Relaxed structures from a DFT study of N on O's site in amorphous In-Zn oxide (In:Zn = 1:5)

They can include metastable forms and reference structures, such as a clean host or a free molecule. Learned potentials proposed many of the starting structures, and made any amorphous part.

A periodic cell (In12NO77Zn60, charge +1), relaxed in r2SCAN:
150
Lattice="12.2209 0 0 0 12.2209 0 0 0 12.2209" pbc="T T T"
O 3.166 0.385 0.034
Zn 7.886 1.103 0.084
Zn 3.36 5.987 0.13
In 5.046 11.718 0.336
Zn 3.531 2.291 0.403
O 0.346 6.191 0.402
Zn 10.566 6.283 0.364
O 5.864 1.671 0.491
Zn 6.41 5.529 0.647
O 0.335 9.99 0.589
O 12.056 0.613 0.713
O 2.826 4.177 0.662
Zn 1.551 11.703 0.736
Zn 0.87 4.161 0.752
In 10.74 11.168 0.929
Zn 10.603 2.024 1.019
O 10.33 8.022 1.088
Zn 0.973 8.17 1.111
O 8.337 5.804 1.203
O 7.048 9.126 1.153
O 9.329 0.431 1.29
O 2.874 7.637 1.265
In 4.89 8.549 1.256
Zn 8.364 7.788 1.555
O 5.408 4.668 2.079
O 4.959 10.621 2.156
In 6.025 2.708 2.329
O 8.13 2.939 2.291
O 3.796 2.336 2.437
Zn 3.348 4.252 2.529
O 11.162 3.228 2.551
N 0.351 3.873 2.632
O 1.963 11.675 2.658
Zn 8.874 4.732 2.822
Zn 12.184 5.764 2.773
Zn 8.606 1.126 2.909
Zn 6.729 10.139 2.862
O 0.502 7.608 3.012
O 10.834 10.483 2.963
O 5.643 7.603 3.053
Zn 2.521 7.513 3.281
In 10.705 8.235 3.337
O 8.647 8.724 3.41
Zn 3.504 10.744 3.411
O 7.514 11.815 3.415
O 10.376 6.019 3.5
Zn 5.146 5.888 3.601
Zn 0.256 11.361 3.559
O 3.036 5.702 3.722
In 2.572 1.278 3.758
Zn 9.126 10.769 3.884
O 0.533 1.048 4.284
O 6.218 2.122 4.341
Zn 11.195 2.192 4.265
Zn 7.085 7.959 4.334
O 2.958 9.096 4.27
Zn 6.056 0.133 4.637
O 9.519 1.342 4.612
Zn 1.048 4.075 4.643
O 4.036 0.011 4.683
O 8.453 4.516 4.779
O 6.34 9.729 4.885
Zn 8.027 2.65 4.965
O 2.692 2.982 5.136
O 5.228 4.892 5.243
Zn 4.793 3.019 5.333
Zn 10.313 5.083 5.274
Zn 4.611 9.087 5.435
O 0.344 10.704 5.418
O 10.845 8.192 5.53
O 11.545 3.584 5.633
O 1.164 5.685 5.848
Zn 3.341 5.718 5.761
O 9.334 10.914 5.791
Zn 1.894 9.738 5.862
Zn 7.004 5.143 5.96
O 7.376 7.069 6.011
Zn 0.218 7.28 5.973
Zn 0.738 0.296 6.085
O 4.135 7.394 6.389
Zn 10.986 9.984 6.406
Zn 9.218 7.507 6.549
O 6.34 12.096 6.553
In 9.395 0.569 6.707
In 7.459 10.326 6.731
O 3.54 10.135 6.821
O 8.318 2.291 6.894
In 4.25 12.118 6.981
O 11.423 0.924 7.149
O 4.753 2.127 7.115
O 2.255 0.666 7.2
O 9.967 5.767 7.151
In 2.725 2.698 7.313
Zn 5.857 7.277 7.279
O 1.242 8.32 7.283
Zn 11.611 2.838 7.46
O 3.073 4.806 7.532
Zn 8.966 4.066 7.662
O 9 9.053 7.74
Zn 6.552 2.403 7.818
O 7.049 4.37 7.774
Zn 1.085 5.185 7.753
Zn 3.156 8.378 7.786
O 6.147 9.141 7.817
O 11.631 10.484 8.208
O 1.062 3.262 8.484
O 8.382 11.682 8.455
Zn 0.125 0.041 8.687
O 10.257 3.248 8.858
Zn 0.283 8.853 8.898
Zn 3.809 5.664 9.029
O 5.484 6.431 9.016
Zn 7.692 8.397 9.018
O 12.197 5.763 9.228
In 10.204 6.472 9.248
O 4.782 11.914 9.202
Zn 5.127 10.005 9.287
In 9.906 10.576 9.423
Zn 6.775 0.007 9.519
Zn 6.934 5.228 9.509
O 8.216 6.647 9.516
O 3.779 8.572 9.554
O 7.182 1.918 9.66
O 10.759 8.411 9.82
Zn 9.309 1.795 9.874
O 10.704 0.415 9.997
O 1.394 0.223 10.07
Zn 3.251 0.561 10.168
Zn 11.471 4.026 10.171
Zn 2.165 3.544 10.334
O 6.653 9.176 10.42
O 3.835 2.503 10.537
O 2.646 5.494 10.515
Zn 5.372 7.701 10.506
Zn 0.985 6.503 10.737
O 1.059 8.444 10.675
Zn 5.805 2.692 10.878
Zn 0.03 1.161 11.071
O 10.164 5.218 11.09
Zn 2.705 9.209 11.062
O 0.483 3.13 11.343
O 6.75 4.378 11.259
O 9.672 10.262 11.54
O 6.918 11.791 11.513
Zn 11.244 8.862 11.637
O 9.278 2.454 11.781
Zn 8.622 4.268 11.817
Zn 7.725 10.01 11.792
O 4.218 9.871 11.902
O 5.142 6.827 12.192

A periodic cell (In12NO77Zn60, charge +1), relaxed in HSE06:
150
Lattice="12.2209 0 0 0 12.2209 0 0 0 12.2209" pbc="T T T"
O 3.178 0.37 0.035
Zn 7.881 1.105 0.108
Zn 3.362 5.987 0.127
In 5.038 11.696 0.335
Zn 3.555 2.28 0.414
O 0.33 6.187 0.403
Zn 10.553 6.283 0.363
O 5.856 1.678 0.508
Zn 6.402 5.52 0.641
O 0.321 9.987 0.581
O 12.049 0.603 0.701
O 2.832 4.176 0.665
Zn 1.545 11.712 0.75
Zn 0.881 4.165 0.753
In 10.741 11.166 0.931
Zn 10.604 2.015 1.022
O 10.324 8.022 1.087
Zn 0.964 8.167 1.11
O 8.332 5.797 1.205
O 7.048 9.122 1.15
O 9.338 0.427 1.296
O 2.874 7.644 1.262
In 4.896 8.54 1.256
Zn 8.366 7.789 1.565
O 5.411 4.655 2.08
O 4.954 10.613 2.147
In 6.022 2.706 2.339
O 8.118 2.922 2.307
O 3.794 2.328 2.45
Zn 3.346 4.242 2.532
O 11.199 3.219 2.552
N 0.34 3.873 2.633
O 1.958 11.684 2.664
Zn 8.851 4.732 2.828
Zn 12.171 5.768 2.766
Zn 8.603 1.106 2.917
Zn 6.715 10.13 2.862
O 0.494 7.614 3.008
O 5.66 7.598 3.04
O 10.835 10.482 2.958
Zn 2.515 7.519 3.275
In 10.706 8.23 3.336
O 8.656 8.716 3.414
Zn 3.5 10.75 3.401
O 7.515 11.796 3.417
O 10.371 6.021 3.497
Zn 5.133 5.888 3.589
Zn 0.254 11.363 3.575
O 3.041 5.707 3.718
In 2.579 1.276 3.768
Zn 9.123 10.743 3.892
O 0.55 1.054 4.291
O 6.222 2.118 4.338
Zn 11.203 2.19 4.269
Zn 7.088 7.961 4.342
O 2.961 9.102 4.27
Zn 6.057 0.131 4.64
O 9.525 1.339 4.61
Zn 1.045 4.07 4.649
O 4.034 0.012 4.679
O 8.454 4.511 4.783
O 6.344 9.722 4.889
Zn 8.037 2.646 4.962
O 2.698 2.982 5.132
O 5.231 4.893 5.236
Zn 4.803 3.021 5.335
Zn 10.315 5.079 5.271
Zn 4.606 9.097 5.444
O 0.344 10.711 5.43
O 10.846 8.193 5.519
O 11.543 3.579 5.638
O 1.154 5.686 5.85
Zn 3.346 5.717 5.762
O 9.327 10.924 5.796
Zn 1.899 9.746 5.859
Zn 7.005 5.144 5.958
O 7.372 7.064 6.014
Zn 0.223 7.291 5.983
Zn 0.739 0.302 6.09
O 4.131 7.399 6.392
Zn 10.979 9.983 6.408
Zn 9.214 7.508 6.551
O 6.329 12.082 6.552
In 9.4 0.57 6.698
In 7.459 10.332 6.733
O 3.543 10.153 6.822
O 8.325 2.279 6.891
In 4.253 12.127 6.978
O 11.417 0.917 7.149
O 4.756 2.131 7.117
O 2.274 0.68 7.181
O 9.974 5.774 7.151
In 2.734 2.701 7.295
Zn 5.85 7.283 7.282
O 1.237 8.337 7.286
Zn 11.617 2.826 7.467
O 3.078 4.801 7.533
Zn 8.975 4.065 7.654
O 9 9.066 7.728
Zn 6.563 2.407 7.822
O 7.061 4.365 7.772
Zn 1.09 5.173 7.752
Zn 3.151 8.396 7.776
O 6.157 9.144 7.806
O 11.616 10.481 8.22
O 1.08 3.256 8.466
O 8.385 11.684 8.457
Zn 0.108 0.033 8.698
O 10.26 3.248 8.856
Zn 0.276 8.857 8.908
Zn 3.815 5.648 9.033
O 5.481 6.435 9.021
Zn 7.702 8.408 9.01
O 12.191 5.762 9.223
In 10.207 6.477 9.244
O 4.785 11.911 9.196
Zn 5.125 10.001 9.262
In 9.904 10.595 9.425
Zn 6.776 0.008 9.532
Zn 6.939 5.244 9.497
O 8.226 6.652 9.48
O 3.783 8.575 9.543
O 7.177 1.914 9.666
O 10.75 8.406 9.821
Zn 9.314 1.803 9.878
O 10.703 0.417 9.996
O 1.398 0.235 10.057
Zn 3.256 0.568 10.17
Zn 11.462 4.04 10.174
Zn 2.162 3.544 10.339
O 6.66 9.188 10.406
O 2.642 5.496 10.515
Zn 5.378 7.714 10.506
O 3.833 2.506 10.55
Zn 0.976 6.501 10.735
O 1.06 8.438 10.678
Zn 5.81 2.69 10.89
Zn 0.04 1.162 11.067
O 10.149 5.232 11.077
Zn 2.716 9.19 11.053
O 6.752 4.383 11.248
O 0.473 3.136 11.34
O 9.671 10.28 11.533
O 6.901 11.798 11.534
Zn 11.227 8.874 11.633
O 9.273 2.454 11.789
Zn 8.62 4.268 11.812
Zn 7.716 10.016 11.793
O 4.222 9.852 11.913
O 5.142 6.831 12.19

A periodic cell (In12NO77Zn60, net moment 1 μB), relaxed in r2SCAN:
150
Lattice="12.2209 0 0 0 12.2209 0 0 0 12.2209" pbc="T T T"
O 3.138 0.45 0.012
O 5.218 6.82 0.007
Zn 7.703 1.123 0.053
Zn 3.469 5.924 0.256
In 4.965 11.669 0.284
O 5.676 1.734 0.434
Zn 10.382 6.115 0.448
Zn 3.622 2.201 0.644
O 2.932 4.021 0.566
Zn 6.54 5.485 0.601
O 0.118 5.818 0.554
O 0.364 10.119 0.57
O 11.944 0.639 0.721
Zn 1.492 11.826 0.74
Zn 10.339 1.935 0.855
In 10.691 11.146 0.901
Zn 0.361 3.821 1.019
O 10.351 7.996 1.067
O 9.156 0.303 1.197
O 8.426 5.835 1.209
O 7.066 9.171 1.201
O 2.897 7.622 1.311
Zn 1.167 8.543 1.251
In 4.926 8.535 1.284
Zn 8.385 7.815 1.59
O 5.417 4.712 1.984
O 10.822 3.301 2.115
O 4.933 10.651 2.15
O 8.026 2.813 2.174
In 5.967 2.766 2.361
Zn 3.04 4.253 2.547
O 3.813 2.401 2.622
Zn 9.108 4.513 2.627
Zn 0.165 5.843 2.674
O 1.959 11.779 2.665
Zn 8.605 1.056 2.865
N 1.052 4.132 2.897
Zn 6.68 10.189 2.903
O 10.849 10.499 2.949
O 0.6 7.76 2.969
O 5.643 7.62 3.092
In 10.77 8.211 3.313
O 10.58 6.033 3.442
Zn 2.584 7.539 3.371
O 8.703 8.689 3.44
Zn 3.479 10.814 3.41
Zn 5.162 5.843 3.536
O 7.524 11.807 3.516
Zn 0.225 11.467 3.556
O 3.145 5.758 3.765
In 2.565 1.352 3.905
Zn 11.257 2.442 3.888
Zn 9.124 10.685 3.876
O 0.491 1.162 4.258
Zn 7.103 7.962 4.342
O 2.976 9.166 4.296
O 6.222 2.171 4.383
O 9.636 1.444 4.462
O 8.515 4.548 4.606
O 4.031 0.023 4.734
Zn 6.059 0.206 4.698
Zn 8.081 2.69 4.852
Zn 1.139 4.108 4.875
O 6.372 9.729 4.913
O 5.266 4.895 5.232
Zn 10.336 5.157 5.191
O 2.712 2.953 5.385
Zn 4.751 3.036 5.405
O 0.392 10.818 5.419
O 11.511 3.616 5.509
O 10.886 8.227 5.535
Zn 4.629 9.122 5.452
Zn 7.078 5.141 5.838
Zn 3.415 5.689 5.837
O 9.371 10.918 5.78
Zn 1.901 9.805 5.898
O 1.237 5.748 5.971
O 7.418 7.065 6.015
Zn 0.222 7.291 6.04
Zn 0.778 0.442 6.075
O 4.16 7.415 6.386
Zn 11.062 10.026 6.393
In 9.49 0.623 6.51
Zn 9.253 7.539 6.568
O 6.326 12.103 6.602
O 8.357 2.286 6.785
In 7.483 10.367 6.769
O 3.556 10.143 6.858
In 4.225 12.138 7.018
O 10.015 5.78 7.114
O 11.443 0.916 7.152
O 4.774 2.101 7.151
O 2.234 0.684 7.33
Zn 11.588 2.858 7.317
Zn 5.884 7.27 7.263
O 1.246 8.37 7.323
Zn 9.003 4.066 7.601
O 3.119 4.836 7.65
Zn 6.603 2.364 7.723
In 2.821 2.708 7.706
O 7.09 4.36 7.666
Zn 3.16 8.363 7.777
O 6.161 9.14 7.826
O 8.987 9.08 7.757
Zn 1.132 5.207 7.855
O 11.664 10.435 8.218
O 0.912 3.301 8.413
O 8.399 11.728 8.481
Zn 0.161 12.219 8.672
O 10.239 3.196 8.8
O 5.461 6.446 9.007
Zn 7.691 8.388 9.036
Zn 0.276 8.776 8.968
Zn 3.738 5.76 9.16
O 4.739 11.871 9.233
O 0.015 5.795 9.322
In 10.217 6.419 9.259
Zn 5.099 9.967 9.276
Zn 6.899 5.215 9.382
In 9.916 10.555 9.398
O 8.212 6.615 9.456
Zn 6.73 12.213 9.48
O 7.087 1.906 9.584
O 3.746 8.53 9.571
Zn 9.287 1.655 9.708
O 10.734 8.376 9.812
O 10.731 0.359 9.973
Zn 11.596 3.938 10.04
O 1.36 0.091 10.14
Zn 3.179 0.578 10.126
O 3.731 2.543 10.066
O 6.642 9.162 10.443
Zn 5.384 7.677 10.53
Zn 5.654 2.691 10.722
O 2.637 5.6 10.678
O 0.974 8.332 10.825
Zn 2.3 3.629 10.875
O 10.154 5.115 11.008
Zn 0.862 6.371 11.03
Zn 0.005 1.133 11.056
O 6.686 4.358 11.146
Zn 2.656 9.097 11.077
O 0.465 3.063 11.407
Zn 8.582 4.13 11.394
O 9.658 10.214 11.515
O 6.815 11.777 11.496
O 9.104 2.311 11.592
Zn 11.213 8.758 11.664
Zn 7.714 10.036 11.804
O 4.144 9.814 11.938

A periodic cell (In12NO77Zn60, net moment 1 μB), relaxed in HSE06:
150
Lattice="12.2209 0 0 0 12.2209 0 0 0 12.2209" pbc="T T T"
O 3.128 0.44 0.019
O 5.195 6.814 0.005
Zn 7.689 1.154 0.068
Zn 3.439 5.92 0.255
In 4.923 11.649 0.311
O 5.658 1.779 0.425
Zn 10.388 6.123 0.447
O 0.129 5.843 0.544
Zn 3.622 2.211 0.619
O 2.86 4.014 0.567
Zn 6.506 5.467 0.579
O 0.341 10.112 0.589
O 11.939 0.638 0.712
Zn 10.341 1.95 0.842
Zn 1.476 11.826 0.763
In 10.693 11.158 0.937
Zn 0.414 3.862 0.983
O 10.342 7.984 1.089
O 9.171 0.323 1.171
O 8.407 5.81 1.184
O 7.057 9.149 1.216
O 2.891 7.627 1.316
Zn 1.15 8.53 1.26
In 4.925 8.519 1.284
Zn 8.382 7.798 1.606
O 5.387 4.701 1.971
O 10.846 3.344 2.062
O 7.995 2.808 2.172
O 4.916 10.639 2.159
In 5.944 2.769 2.354
O 3.802 2.382 2.609
Zn 3.036 4.227 2.554
Zn 9.095 4.511 2.616
Zn 0.138 5.851 2.665
O 1.95 11.769 2.683
Zn 8.567 1.036 2.822
N 1.029 4.139 2.923
Zn 6.657 10.181 2.91
O 0.589 7.761 2.979
O 10.839 10.504 2.97
O 5.632 7.625 3.095
In 10.766 8.204 3.321
O 10.563 6.037 3.437
Zn 2.579 7.543 3.374
Zn 3.468 10.803 3.422
Zn 5.137 5.845 3.519
O 8.702 8.669 3.459
O 7.539 11.788 3.519
Zn 0.226 11.458 3.598
Zn 11.348 2.502 3.812
O 3.123 5.75 3.76
In 2.587 1.339 3.906
Zn 9.104 10.629 3.908
O 0.523 1.167 4.269
O 9.693 1.515 4.321
O 2.967 9.165 4.321
O 6.221 2.153 4.358
Zn 7.079 7.983 4.367
O 8.511 4.545 4.595
O 4.031 0.016 4.741
Zn 6.066 0.185 4.708
Zn 8.072 2.697 4.803
Zn 1.164 4.12 4.911
O 6.377 9.757 4.934
O 5.263 4.887 5.21
Zn 10.34 5.136 5.175
O 2.728 2.94 5.378
Zn 4.769 3.03 5.412
O 11.522 3.603 5.511
O 10.892 8.227 5.519
Zn 4.631 9.15 5.482
O 0.375 10.833 5.466
Zn 7.067 5.122 5.841
Zn 3.435 5.703 5.838
O 9.377 10.982 5.803
Zn 1.893 9.809 5.91
O 1.239 5.762 5.99
O 7.394 7.035 6.005
Zn 0.849 0.447 6.09
Zn 0.226 7.306 6.059
In 9.69 0.717 6.256
O 4.158 7.431 6.396
Zn 11.023 9.999 6.439
Zn 9.233 7.504 6.539
O 6.33 12.139 6.619
O 8.43 2.223 6.724
In 7.513 10.433 6.846
O 3.55 10.166 6.873
In 4.245 12.143 7.04
O 11.51 0.948 7.144
O 10.031 5.768 7.094
O 4.797 2.102 7.155
O 2.287 0.703 7.345
Zn 11.637 2.889 7.345
Zn 5.884 7.291 7.267
O 1.231 8.393 7.347
Zn 9.029 4.042 7.56
O 7.118 4.271 7.634
O 3.142 4.839 7.649
Zn 6.67 2.233 7.679
In 2.858 2.72 7.695
O 9.017 9.056 7.684
Zn 3.151 8.384 7.776
O 6.175 9.153 7.815
Zn 1.159 5.211 7.869
O 11.621 10.44 8.258
O 0.969 3.312 8.419
O 8.24 11.507 8.664
Zn 0.119 12.213 8.69
O 10.252 3.207 8.792
O 5.48 6.43 8.998
Zn 7.727 8.422 9.008
Zn 0.254 8.796 8.995
Zn 3.761 5.753 9.166
In 10.214 6.441 9.237
Zn 6.923 5.197 9.314
O 0.001 5.808 9.308
Zn 5.108 9.939 9.273
O 4.715 11.843 9.261
O 8.217 6.615 9.352
In 9.902 10.574 9.458
O 7.102 1.863 9.578
O 3.764 8.497 9.568
Zn 6.683 12.173 9.604
Zn 9.261 1.692 9.711
O 10.707 8.381 9.84
O 10.689 0.38 9.954
O 1.335 0.101 10.137
Zn 3.158 0.576 10.124
O 3.732 2.537 10.077
Zn 11.559 3.976 10.057
O 6.669 9.141 10.442
Zn 5.428 7.653 10.525
Zn 5.668 2.698 10.699
O 2.633 5.597 10.666
Zn 2.278 3.629 10.833
O 0.973 8.347 10.835
O 10.137 5.162 10.992
Zn 0.863 6.39 11.004
Zn 12.206 1.137 11.051
O 6.69 4.373 11.105
Zn 2.68 9.07 11.063
O 0.442 3.071 11.38
Zn 8.579 4.17 11.431
O 9.088 2.347 11.596
O 9.663 10.225 11.565
O 6.779 11.773 11.604
Zn 11.195 8.781 11.688
Zn 7.701 10.033 11.824
O 4.146 9.795 11.956

A periodic cell (In12NO77Zn60, charge -1), relaxed in r2SCAN:
150
Lattice="12.2209 0 0 0 12.2209 0 0 0 12.2209" pbc="T T T"
O 3.068 0.43 0.037
Zn 7.67 1.175 0.037
Zn 3.354 5.874 0.3
O 5.6 1.772 0.398
In 4.903 11.703 0.353
Zn 6.375 5.442 0.527
O 0.39 6.103 0.51
Zn 3.511 2.229 0.602
O 2.686 3.997 0.596
Zn 10.601 5.886 0.563
O 0.275 9.962 0.637
O 11.974 0.677 0.789
Zn 10.321 2.127 0.772
Zn 1.456 11.702 0.779
Zn 0.466 3.939 0.981
In 10.717 11.2 0.982
O 9.235 0.449 1.106
O 8.228 5.775 1.128
O 10.321 7.792 1.12
Zn 0.958 8.107 1.125
O 7.043 9.107 1.228
O 2.883 7.596 1.322
In 4.893 8.506 1.28
O 10.577 3.946 1.364
Zn 8.357 7.718 1.54
O 5.279 4.673 1.911
O 4.937 10.653 2.189
In 5.865 2.754 2.341
O 7.945 2.825 2.3
O 3.729 2.358 2.597
Zn 2.768 4.14 2.65
Zn 9.032 4.601 2.593
O 1.938 11.689 2.697
Zn 8.617 1.038 2.79
Zn 0.147 5.673 2.938
Zn 6.694 10.179 2.895
N 0.79 3.842 3.005
O 0.564 7.599 3.048
O 10.835 10.47 3
O 5.564 7.604 3.113
In 10.751 8.144 3.317
Zn 2.558 7.533 3.352
Zn 3.47 10.743 3.435
Zn 5.064 5.799 3.464
O 10.52 5.984 3.508
O 8.677 8.642 3.45
O 7.598 11.8 3.51
Zn 0.239 11.37 3.662
Zn 11.668 2.573 3.78
O 3.074 5.726 3.779
In 2.59 1.27 3.933
Zn 9.108 10.57 3.938
O 9.943 1.676 4.063
Zn 7.034 7.964 4.335
O 2.963 9.124 4.346
O 0.561 1.028 4.41
O 6.168 2.111 4.35
Zn 8.036 2.723 4.644
O 8.487 4.571 4.587
Zn 6.082 0.148 4.694
O 4.054 12.175 4.768
O 6.385 9.788 4.918
Zn 1.212 4.085 5.004
O 5.257 4.866 5.176
Zn 10.336 5.033 5.214
O 2.736 2.882 5.422
Zn 4.765 3.018 5.428
O 10.881 8.22 5.518
Zn 4.65 9.142 5.49
O 0.354 10.757 5.543
O 11.551 3.556 5.654
Zn 3.453 5.719 5.815
O 9.425 11.099 5.787
Zn 7.045 5.094 5.852
Zn 1.888 9.734 5.931
In 9.966 0.863 5.978
O 1.243 5.762 6.003
O 7.372 7.019 5.971
Zn 0.203 7.29 6.056
Zn 0.954 0.323 6.211
O 4.174 7.43 6.41
O 8.513 2.193 6.536
Zn 9.219 7.449 6.471
Zn 10.943 9.966 6.512
O 6.385 12.191 6.633
In 7.579 10.483 6.843
O 3.552 10.133 6.891
O 10.023 5.744 7.088
In 4.281 12.108 7.064
O 11.599 0.957 7.2
O 4.843 2.076 7.155
Zn 5.916 7.305 7.266
O 1.229 8.355 7.369
O 2.345 0.666 7.474
Zn 11.732 2.889 7.479
Zn 9.064 3.978 7.499
Zn 6.769 2.066 7.554
O 7.151 4.18 7.601
O 3.176 4.838 7.615
O 9.07 9.041 7.577
In 2.936 2.703 7.764
Zn 3.151 8.345 7.81
O 6.202 9.182 7.791
Zn 1.196 5.208 7.878
O 11.601 10.461 8.307
O 1.069 3.319 8.555
Zn 0.082 0.007 8.765
O 10.255 3.193 8.804
O 8.17 11.347 8.785
O 5.522 6.39 8.954
Zn 7.767 8.477 8.96
Zn 0.262 8.84 9.011
Zn 3.802 5.739 9.149
In 10.202 6.482 9.212
Zn 6.976 5.14 9.268
O 12.214 5.813 9.261
O 8.191 6.642 9.26
Zn 5.138 9.91 9.292
O 4.705 11.812 9.295
O 7.103 1.81 9.505
O 3.807 8.466 9.583
In 9.913 10.597 9.572
Zn 9.211 1.743 9.739
Zn 6.658 12.136 9.659
O 10.692 8.422 9.886
O 10.642 0.413 10.036
Zn 3.122 0.526 10.129
O 3.72 2.499 10.057
Zn 11.467 4.024 10.121
O 1.287 0.08 10.213
O 6.691 9.093 10.443
Zn 5.471 7.586 10.498
Zn 5.678 2.696 10.631
O 2.672 5.532 10.628
Zn 2.198 3.594 10.728
O 1.041 8.37 10.754
Zn 0.938 6.422 10.867
O 10.133 5.258 10.976
Zn 12.188 1.166 11.124
O 6.663 4.366 11.056
Zn 2.714 9.083 11.09
O 0.386 3.102 11.381
O 8.96 2.444 11.57
Zn 8.573 4.328 11.631
O 9.63 10.202 11.676
O 6.786 11.761 11.654
Zn 11.095 8.722 11.766
Zn 7.67 10.003 11.841
O 4.166 9.832 11.959
O 5.111 6.806 12.192

A periodic cell (In12NO77Zn60, charge -1), relaxed in HSE06:
150
Lattice="12.2209 0 0 0 12.2209 0 0 0 12.2209" pbc="T T T"
O 3.085 0.421 0.036
Zn 7.664 1.171 0.062
Zn 3.343 5.881 0.295
O 5.614 1.779 0.419
In 4.896 11.677 0.352
Zn 6.361 5.436 0.525
O 0.39 6.101 0.503
Zn 3.541 2.221 0.615
O 2.697 3.989 0.594
Zn 10.606 5.888 0.556
O 0.261 9.959 0.631
O 11.972 0.668 0.774
Zn 10.309 2.128 0.77
Zn 1.455 11.71 0.792
Zn 0.468 3.942 0.976
In 10.721 11.201 0.985
O 9.243 0.445 1.11
O 8.221 5.764 1.126
O 10.321 7.791 1.121
Zn 0.953 8.104 1.13
O 7.042 9.098 1.223
O 2.883 7.599 1.324
In 4.897 8.494 1.283
O 10.573 3.948 1.358
Zn 8.36 7.712 1.544
O 5.295 4.656 1.922
O 4.936 10.649 2.183
O 7.947 2.803 2.322
In 5.874 2.75 2.354
O 3.736 2.351 2.607
Zn 9.028 4.598 2.594
Zn 2.762 4.128 2.651
O 1.938 11.689 2.7
Zn 8.63 1.013 2.799
Zn 0.136 5.676 2.934
Zn 6.685 10.169 2.892
N 0.787 3.846 3.001
O 0.554 7.605 3.047
O 10.834 10.476 2.993
O 5.576 7.594 3.099
Zn 2.551 7.534 3.349
In 10.747 8.137 3.318
O 8.683 8.634 3.448
Zn 3.472 10.745 3.43
Zn 5.054 5.795 3.46
O 10.517 5.989 3.507
O 7.599 11.783 3.507
Zn 0.242 11.365 3.672
Zn 11.679 2.563 3.802
O 3.07 5.725 3.778
In 2.602 1.268 3.935
Zn 9.111 10.556 3.945
O 9.943 1.66 4.081
O 6.173 2.106 4.35
Zn 7.036 7.961 4.339
O 2.964 9.127 4.346
O 0.588 1.029 4.404
Zn 8.048 2.72 4.638
O 8.491 4.567 4.592
Zn 6.087 0.145 4.699
O 4.052 12.178 4.764
O 6.385 9.776 4.915
Zn 1.216 4.093 4.999
O 5.257 4.865 5.177
Zn 10.339 5.036 5.212
O 2.741 2.883 5.411
Zn 4.769 3.016 5.423
O 10.881 8.217 5.508
Zn 4.645 9.146 5.499
O 11.554 3.559 5.65
O 0.351 10.758 5.551
Zn 7.044 5.092 5.849
Zn 3.459 5.722 5.817
O 9.412 11.107 5.791
Zn 1.892 9.742 5.929
In 9.944 0.857 5.987
O 1.236 5.766 6.005
O 7.364 7.011 5.971
Zn 0.206 7.303 6.067
Zn 0.942 0.327 6.207
O 4.171 7.433 6.418
O 8.509 2.191 6.538
Zn 9.21 7.442 6.475
Zn 10.924 9.962 6.517
O 6.376 12.169 6.633
In 7.576 10.479 6.845
O 3.555 10.149 6.89
O 10.032 5.749 7.09
In 4.284 12.115 7.061
O 11.582 0.951 7.187
O 4.841 2.076 7.155
Zn 5.912 7.304 7.274
O 2.357 0.675 7.446
O 1.223 8.372 7.374
Zn 11.726 2.878 7.474
Zn 9.069 3.985 7.494
Zn 6.764 2.098 7.568
O 7.16 4.187 7.608
O 3.175 4.826 7.614
O 9.066 9.047 7.551
In 2.931 2.701 7.734
Zn 3.147 8.363 7.803
O 6.208 9.179 7.78
Zn 1.194 5.196 7.873
O 11.579 10.464 8.319
O 1.075 3.31 8.523
Zn 0.064 0.008 8.764
O 10.257 3.198 8.8
O 8.16 11.309 8.801
O 5.52 6.392 8.966
Zn 7.778 8.498 8.956
Zn 0.251 8.851 9.019
Zn 3.82 5.697 9.149
In 10.204 6.49 9.218
O 8.205 6.658 9.227
Zn 6.988 5.163 9.271
O 12.207 5.813 9.256
Zn 5.141 9.91 9.268
O 4.709 11.81 9.286
O 7.106 1.806 9.51
O 3.81 8.478 9.574
In 9.914 10.622 9.587
Zn 9.215 1.764 9.75
Zn 6.66 12.139 9.665
O 10.679 8.424 9.887
O 10.641 0.422 10.032
Zn 3.133 0.541 10.126
O 3.729 2.506 10.069
Zn 11.462 4.035 10.118
O 1.295 0.099 10.189
O 6.689 9.097 10.435
Zn 5.462 7.6 10.5
Zn 5.691 2.701 10.643
O 2.672 5.536 10.624
Zn 2.209 3.599 10.742
O 1.041 8.374 10.753
Zn 0.939 6.431 10.855
O 10.125 5.267 10.968
Zn 12.207 1.167 11.118
O 6.673 4.372 11.053
Zn 2.724 9.072 11.079
O 0.385 3.108 11.371
O 8.948 2.444 11.578
Zn 8.578 4.331 11.663
O 9.629 10.221 11.676
O 6.768 11.765 11.665
Zn 11.078 8.737 11.766
Zn 7.658 10.006 11.84
O 4.162 9.813 11.98
O 5.105 6.807 12.192
